Relaxed structures from a DFT study of NbN (Fm-3m); in shear on (001) along [110]

They can include metastable forms, forms that only their symmetry keeps from distorting, and reference structures, such as a clean host or a free molecule. Many lattices were held, and may come from another functional.

The crystal (NbN), relaxed in r2SCAN with the lattice free:
{"group": "Fm-3m", "cell": {"a": 4.411}, "sites": [["N", "4b", 0, 0, 0.5], ["Nb", "4a", 0, 0, 0]]}

The crystal (NbN), relaxed in r2SCAN with its shear strain held at 1.4% and its other strains free:
{"group": "C2/m", "cell": {"a": 5.367, "b": 3.119, "c": 3.119, "beta": 124.73}, "sites": [["N", "2d", 0, 0.5, 0.5], ["Nb", "2a", 0, 0, 0]]}

The crystal (NbN), relaxed in r2SCAN with its shear strain held at 3.5% and its other strains free:
{"group": "C2/m", "cell": {"a": 5.315, "b": 3.118, "c": 3.12, "beta": 123.91}, "sites": [["N", "2d", 0, 0.5, 0.5], ["Nb", "2a", 0, 0, 0]]}

The crystal (NbN), relaxed in r2SCAN with its shear strain held at 7% and its other strains free:
{"group": "C2/m", "cell": {"a": 5.234, "b": 3.114, "c": 3.124, "beta": 122.53}, "sites": [["N", "2d", 0, 0.5, 0.5], ["Nb", "2a", 0, 0, 0]]}

The crystal (NbN), relaxed in r2SCAN with its shear strain held at 10.5% and its other strains free:
{"group": "C2/m", "cell": {"a": 5.16, "b": 3.105, "c": 3.13, "beta": 121.12}, "sites": [["N", "2d", 0, 0.5, 0.5], ["Nb", "2a", 0, 0, 0]]}

The crystal (NbN), relaxed in r2SCAN with its shear strain held at 14% and its other strains free:
{"group": "C2/m", "cell": {"a": 5.089, "b": 3.096, "c": 3.137, "beta": 119.67}, "sites": [["N", "2d", 0, 0.5, 0.5], ["Nb", "2a", 0, 0, 0]]}

The crystal (NbN), relaxed in r2SCAN with its shear strain held at 17.5% and its other strains free:
{"group": "C2/m", "cell": {"a": 5.023, "b": 3.084, "c": 3.149, "beta": 118.24}, "sites": [["N", "2d", 0, 0.5, 0.5], ["Nb", "2a", 0, 0, 0]]}

The crystal (NbN), relaxed in r2SCAN with its shear strain held at 21% and its other strains free:
{"group": "C2/m", "cell": {"a": 4.953, "b": 3.082, "c": 3.15, "beta": 116.68}, "sites": [["N", "2d", 0, 0.5, 0.5], ["Nb", "2a", 0, 0, 0]]}

The crystal (NbN), relaxed in r2SCAN with its shear strain held at 15.75% and its other strains free:
{"group": "C2/m", "cell": {"a": 5.056, "b": 3.089, "c": 3.144, "beta": 118.97}, "sites": [["N", "2d", 0, 0.5, 0.5], ["Nb", "2a", 0, 0, 0]]}

The crystal (NbN), relaxed in r2SCAN with its shear strain held at 24.5% and its other strains free:
{"group": "C2/m", "cell": {"a": 4.884, "b": 3.089, "c": 3.141, "beta": 114.96}, "sites": [["N", "2d", 0, 0.5, 0.5], ["Nb", "2a", 0, 0, 0]]}

The crystal (NbN), relaxed in r2SCAN with its shear strain held at 28% and its other strains free:
{"group": "C2/m", "cell": {"a": 4.816, "b": 3.1, "c": 3.13, "beta": 113.17}, "sites": [["N", "2d", 0, 0.5, 0.5], ["Nb", "2a", 0, 0, 0]]}

The crystal (NbN), relaxed in r2SCAN with its shear strain held at 31.5% and its other strains free:
{"group": "C2/m", "cell": {"a": 4.759, "b": 3.108, "c": 3.118, "beta": 111.3}, "sites": [["N", "2d", 0, 0.5, 0.5], ["Nb", "2a", 0, 0, 0]]}

The crystal (NbN), relaxed in r2SCAN with its shear strain held at 35% and its other strains free:
{"group": "C2/m", "cell": {"a": 4.715, "b": 3.117, "c": 3.103, "beta": 109.3}, "sites": [["N", "2d", 0, 0.5, 0.5], ["Nb", "2a", 0, 0, 0]]}

The crystal (NbN), relaxed in r2SCAN with its shear strain held at 38.5% and its other strains free:
{"group": "C2/m", "cell": {"a": 4.681, "b": 3.13, "c": 3.084, "beta": 107.22}, "sites": [["N", "2d", 0, 0.5, 0.5], ["Nb", "2a", 0, 0, 0]]}

The crystal (NbN), relaxed in r2SCAN with its shear strain held at 42% and its other strains free:
{"group": "C2/m", "cell": {"a": 4.654, "b": 3.147, "c": 3.061, "beta": 105.04}, "sites": [["N", "2d", 0, 0.5, 0.5], ["Nb", "2a", 0, 0, 0]]}

The crystal (NbN), relaxed in r2SCAN with its shear strain held at 45.5% and its other strains free:
{"group": "C2/m", "cell": {"a": 4.65, "b": 3.158, "c": 3.04, "beta": 102.84}, "sites": [["N", "2d", 0, 0.5, 0.5], ["Nb", "2a", 0, 0, 0]]}

The crystal (NbN), relaxed in r2SCAN with its shear strain held at 43.68% and its other strains free:
{"group": "C2/m", "cell": {"a": 4.654, "b": 3.15, "c": 3.053, "beta": 104.0}, "sites": [["N", "2d", 0, 0.5, 0.5], ["Nb", "2a", 0, 0, 0]]}

The crystal (NbN), relaxed in PBEsol with the lattice free:
{"group": "Fm-3m", "cell": {"a": 4.381}, "sites": [["N", "4b", 0, 0, 0.5], ["Nb", "4a", 0, 0, 0]]}

The crystal (NbN), relaxed in PBEsol with its shear strain held at 1.4% and its other strains free:
{"group": "C2/m", "cell": {"a": 5.33, "b": 3.097, "c": 3.097, "beta": 124.73}, "sites": [["N", "2d", 0, 0.5, 0.5], ["Nb", "2a", 0, 0, 0]]}

The crystal (NbN), relaxed in PBEsol with its shear strain held at 3.5% and its other strains free:
{"group": "C2/m", "cell": {"a": 5.278, "b": 3.097, "c": 3.098, "beta": 123.91}, "sites": [["N", "2d", 0, 0.5, 0.5], ["Nb", "2a", 0, 0, 0]]}

The crystal (NbN), relaxed in PBEsol with its shear strain held at 7% and its other strains free:
{"group": "C2/m", "cell": {"a": 5.195, "b": 3.095, "c": 3.099, "beta": 122.51}, "sites": [["N", "2d", 0, 0.5, 0.5], ["Nb", "2a", 0, 0, 0]]}

The crystal (NbN), relaxed in PBEsol with its shear strain held at 10.5% and its other strains free:
{"group": "C2/m", "cell": {"a": 5.121, "b": 3.088, "c": 3.105, "beta": 121.1}, "sites": [["N", "2d", 0, 0.5, 0.5], ["Nb", "2a", 0, 0, 0]]}

The crystal (NbN), relaxed in PBEsol with its shear strain held at 14% and its other strains free:
{"group": "C2/m", "cell": {"a": 5.049, "b": 3.082, "c": 3.11, "beta": 119.63}, "sites": [["N", "2d", 0, 0.5, 0.5], ["Nb", "2a", 0, 0, 0]]}

The crystal (NbN), relaxed in PBEsol with its shear strain held at 17.5% and its other strains free:
{"group": "C2/m", "cell": {"a": 4.981, "b": 3.071, "c": 3.121, "beta": 118.21}, "sites": [["N", "2d", 0, 0.5, 0.5], ["Nb", "2a", 0, 0, 0]]}

The crystal (NbN), relaxed in PBEsol with its shear strain held at 21% and its other strains free:
{"group": "C2/m", "cell": {"a": 4.911, "b": 3.07, "c": 3.123, "beta": 116.65}, "sites": [["N", "2d", 0, 0.5, 0.5], ["Nb", "2a", 0, 0, 0]]}

The crystal (NbN), relaxed in PBEsol with its shear strain held at 15.75% and its other strains free:
{"group": "C2/m", "cell": {"a": 5.015, "b": 3.076, "c": 3.116, "beta": 118.93}, "sites": [["N", "2d", 0, 0.5, 0.5], ["Nb", "2a", 0, 0, 0]]}

The crystal (NbN), relaxed in PBEsol with its shear strain held at 24.5% and its other strains free:
{"group": "C2/m", "cell": {"a": 4.841, "b": 3.077, "c": 3.115, "beta": 114.95}, "sites": [["N", "2d", 0, 0.5, 0.5], ["Nb", "2a", 0, 0, 0]]}

The crystal (NbN), relaxed in PBEsol with its shear strain held at 28% and its other strains free:
{"group": "C2/m", "cell": {"a": 4.774, "b": 3.088, "c": 3.102, "beta": 113.14}, "sites": [["N", "2d", 0, 0.5, 0.5], ["Nb", "2a", 0, 0, 0]]}

The crystal (NbN), relaxed in PBEsol with its shear strain held at 31.5% and its other strains free:
{"group": "C2/m", "cell": {"a": 4.714, "b": 3.098, "c": 3.091, "beta": 111.28}, "sites": [["N", "2d", 0, 0.5, 0.5], ["Nb", "2a", 0, 0, 0]]}

The crystal (NbN), relaxed in PBEsol with its shear strain held at 35% and its other strains free:
{"group": "C2/m", "cell": {"a": 4.665, "b": 3.109, "c": 3.075, "beta": 109.3}, "sites": [["N", "2d", 0, 0.5, 0.5], ["Nb", "2a", 0, 0, 0]]}

The crystal (NbN), relaxed in PBEsol with its shear strain held at 38.5% and its other strains free:
{"group": "C2/m", "cell": {"a": 4.626, "b": 3.125, "c": 3.055, "beta": 107.21}, "sites": [["N", "2b", 0, 0.5, 0], ["Nb", "2c", 0, 0, 0.5]]}

The crystal (NbN), relaxed in PBEsol with its shear strain held at 45.5% and its other strains free:
{"group": "C2/m", "cell": {"a": 4.568, "b": 3.174, "c": 3.002, "beta": 102.76}, "sites": [["N", "2b", 0, 0.5, 0], ["Nb", "2c", 0, 0, 0.5]]}

The crystal (NbN), relaxed in PBEsol with its shear strain held at 42% and its other strains free:
{"group": "C2/m", "cell": {"a": 4.594, "b": 3.146, "c": 3.031, "beta": 105.02}, "sites": [["N", "2b", 0, 0.5, 0], ["Nb", "2c", 0, 0, 0.5]]}

The crystal (NbN), relaxed in RPBE with the lattice free:
{"group": "Fm-3m", "cell": {"a": 4.442}, "sites": [["N", "4b", 0, 0, 0.5], ["Nb", "4a", 0, 0, 0]]}

The crystal (NbN), relaxed in RPBE with its shear strain held at 1.4% and its other strains free:
{"group": "C2/m", "cell": {"a": 5.405, "b": 3.141, "c": 3.141, "beta": 124.73}, "sites": [["N", "2d", 0, 0.5, 0.5], ["Nb", "2a", 0, 0, 0]]}

The crystal (NbN), relaxed in RPBE with its shear strain held at 3.5% and its other strains free:
{"group": "C2/m", "cell": {"a": 5.352, "b": 3.14, "c": 3.141, "beta": 123.91}, "sites": [["N", "2d", 0, 0.5, 0.5], ["Nb", "2a", 0, 0, 0]]}

The crystal (NbN), relaxed in RPBE with its shear strain held at 7% and its other strains free:
{"group": "C2/m", "cell": {"a": 5.27, "b": 3.137, "c": 3.144, "beta": 122.52}, "sites": [["N", "2d", 0, 0.5, 0.5], ["Nb", "2a", 0, 0, 0]]}

The crystal (NbN), relaxed in RPBE with its shear strain held at 10.5% and its other strains free:
{"group": "C2/m", "cell": {"a": 5.196, "b": 3.128, "c": 3.15, "beta": 121.1}, "sites": [["N", "2d", 0, 0.5, 0.5], ["Nb", "2a", 0, 0, 0]]}

The crystal (NbN), relaxed in RPBE with its shear strain held at 14% and its other strains free:
{"group": "C2/m", "cell": {"a": 5.125, "b": 3.12, "c": 3.156, "beta": 119.63}, "sites": [["N", "2d", 0, 0.5, 0.5], ["Nb", "2a", 0, 0, 0]]}

The crystal (NbN), relaxed in RPBE with its shear strain held at 17.5% and its other strains free:
{"group": "C2/m", "cell": {"a": 5.059, "b": 3.109, "c": 3.166, "beta": 118.18}, "sites": [["N", "2d", 0, 0.5, 0.5], ["Nb", "2a", 0, 0, 0]]}

The crystal (NbN), relaxed in RPBE with its shear strain held at 21% and its other strains free:
{"group": "C2/m", "cell": {"a": 4.99, "b": 3.107, "c": 3.168, "beta": 116.61}, "sites": [["N", "2d", 0, 0.5, 0.5], ["Nb", "2a", 0, 0, 0]]}

The crystal (NbN), relaxed in RPBE with its shear strain held at 15.75% and its other strains free:
{"group": "C2/m", "cell": {"a": 5.092, "b": 3.114, "c": 3.162, "beta": 118.92}, "sites": [["N", "2d", 0, 0.5, 0.5], ["Nb", "2a", 0, 0, 0]]}

The crystal (NbN), relaxed in RPBE with its shear strain held at 24.5% and its other strains free:
{"group": "C2/m", "cell": {"a": 4.923, "b": 3.113, "c": 3.16, "beta": 114.88}, "sites": [["N", "2d", 0, 0.5, 0.5], ["Nb", "2a", 0, 0, 0]]}

The crystal (NbN), relaxed in RPBE with its shear strain held at 28% and its other strains free:
{"group": "C2/m", "cell": {"a": 4.859, "b": 3.122, "c": 3.148, "beta": 113.07}, "sites": [["N", "2d", 0, 0.5, 0.5], ["Nb", "2a", 0, 0, 0]]}

The crystal (NbN), relaxed in RPBE with its shear strain held at 31.5% and its other strains free:
{"group": "C2/m", "cell": {"a": 4.804, "b": 3.13, "c": 3.137, "beta": 111.2}, "sites": [["N", "2d", 0, 0.5, 0.5], ["Nb", "2a", 0, 0, 0]]}

The crystal (NbN), relaxed in RPBE with its shear strain held at 35% and its other strains free:
{"group": "C2/m", "cell": {"a": 4.763, "b": 3.139, "c": 3.122, "beta": 109.21}, "sites": [["N", "2d", 0, 0.5, 0.5], ["Nb", "2a", 0, 0, 0]]}

The crystal (NbN), relaxed in RPBE with its shear strain held at 38.5% and its other strains free:
{"group": "C2/m", "cell": {"a": 4.736, "b": 3.149, "c": 3.104, "beta": 107.12}, "sites": [["N", "2d", 0, 0.5, 0.5], ["Nb", "2a", 0, 0, 0]]}

The crystal (NbN), relaxed in RPBE with its shear strain held at 45.5% and its other strains free:
{"group": "C2/m", "cell": {"a": 4.79, "b": 3.14, "c": 3.074, "beta": 102.7}, "sites": [["N", "2d", 0, 0.5, 0.5], ["Nb", "2a", 0, 0, 0]]}

The crystal (NbN), relaxed in RPBE with its shear strain held at 42% and its other strains free:
{"group": "C2/m", "cell": {"a": 4.727, "b": 3.157, "c": 3.086, "beta": 104.96}, "sites": [["N", "2d", 0, 0.5, 0.5], ["Nb", "2a", 0, 0, 0]]}

The crystal (NbN), relaxed in RPBE with its shear strain held at 44.63% and its other strains free:
{"group": "C2/m", "cell": {"a": 4.744, "b": 3.156, "c": 3.075, "beta": 103.31}, "sites": [["N", "2d", 0, 0.5, 0.5], ["Nb", "2a", 0, 0, 0]]}

The crystal (NbN), relaxed in RPBE with its shear strain held at 43.75% and its other strains free:
{"group": "C2/m", "cell": {"a": 4.737, "b": 3.156, "c": 3.079, "beta": 103.86}, "sites": [["N", "2d", 0, 0.5, 0.5], ["Nb", "2a", 0, 0, 0]]}
